Relaxed point defects in BiIn2Te3 (Immm)

Each is one defect in a periodic cell, named by the atoms that it adds and removes. Nearby atoms may have rearranged, and its site needn't be the most stable one. Unless it was free, the lattice is the bulk crystal's, which may come from another functional.

One interstitial N atom (Bi12In24NTe36), relaxed in r2SCAN+rVV10 with the lattice free:
73
Lattice="-0.078 12.6265 0 13.3292 18.8549 0 -26.5415 -56.6494 -13.3746" pbc="T T T"
In -15.5 -28.48 -11.432
Te -19.848 -43.945 -11.152
In -15.481 -34.738 -11.188
In -19.9 -34.521 -11.17
Te -15.539 -25.325 -11.201
In -11.069 -22.019 -11.157
Te -19.978 -37.689 -11.106
Te -15.381 -31.579 -11.084
In -10.95 -28.326 -11.135
Te -11.007 -25.175 -11.14
Te -11.054 -18.853 -11.119
In -20.085 -40.891 -10.951
Te -13.3 -28.366 -8.991
Te -17.721 -28.336 -9.039
In -17.694 -31.485 -8.902
In -17.741 -25.183 -8.92
In -13.286 -25.203 -8.946
Te -13.32 -22.036 -8.891
In -8.836 -18.861 -8.87
Te -4.365 -15.791 -8.901
Te -8.83 -15.703 -8.899
In -8.816 -12.558 -8.938
Te -8.88 -22.022 -8.837
In -13.265 -18.873 -8.849
Bi -11.176 -15.734 -6.768
Te -11.032 -25.197 -6.734
Bi -6.578 -15.755 -6.673
Te -6.627 -12.591 -6.687
Bi -2.161 -9.477 -6.712
Bi -6.617 -9.441 -6.709
Te -6.666 -6.278 -6.694
Te -2.181 -6.329 -6.698
Bi -2.2 -3.163 -6.669
Te -2.22 -0.016 -6.683
Bi -11.137 -22.047 -6.613
Te -11.071 -18.884 -6.647
Te -8.919 -15.709 -4.544
In -8.875 -12.547 -4.512
Te -4.404 -9.477 -4.481
Te -8.869 -9.39 -4.482
In -4.404 -6.317 -4.48
In -4.45 -0.015 -4.461
Te -0.03 3.132 -4.491
In 0.025 6.295 -4.532
In -8.855 -6.244 -4.444
Te -0.01 -3.198 -4.39
In 0.004 -0.035 -4.435
Te -4.431 -3.168 -4.342
In 6.456 15.758 -2.43
Te -2.169 6.216 -2.298
Te 2.236 6.316 -2.262
Te 6.642 6.334 -2.276
Te -2.249 -0.157 -2.18
In -2.268 3.056 -2.194
In 2.221 3.149 -2.224
In 2.262 9.469 -2.246
In 6.72 9.501 -2.211
Te 2.205 12.619 -2.241
Te 6.693 12.704 -2.229
In -2.21 -3.312 -1.949
Te 0.006 3.102 -0.003
Bi 0.063 6.262 -0.003
Bi 4.469 6.328 -0.003
Te 0.109 9.43 -0.003
Te 4.464 9.496 -0.003
Bi -0.032 12.584 -0.003
Bi 4.49 12.643 -0.003
N 9.954 15.062 -0.003
Te 4.379 15.81 -0.003
Te 8.185 16.1 -0.003
Bi 8.824 19.068 -0.003
Te 8.856 22.185 -0.003
Bi 9.137 25.475 -0.003
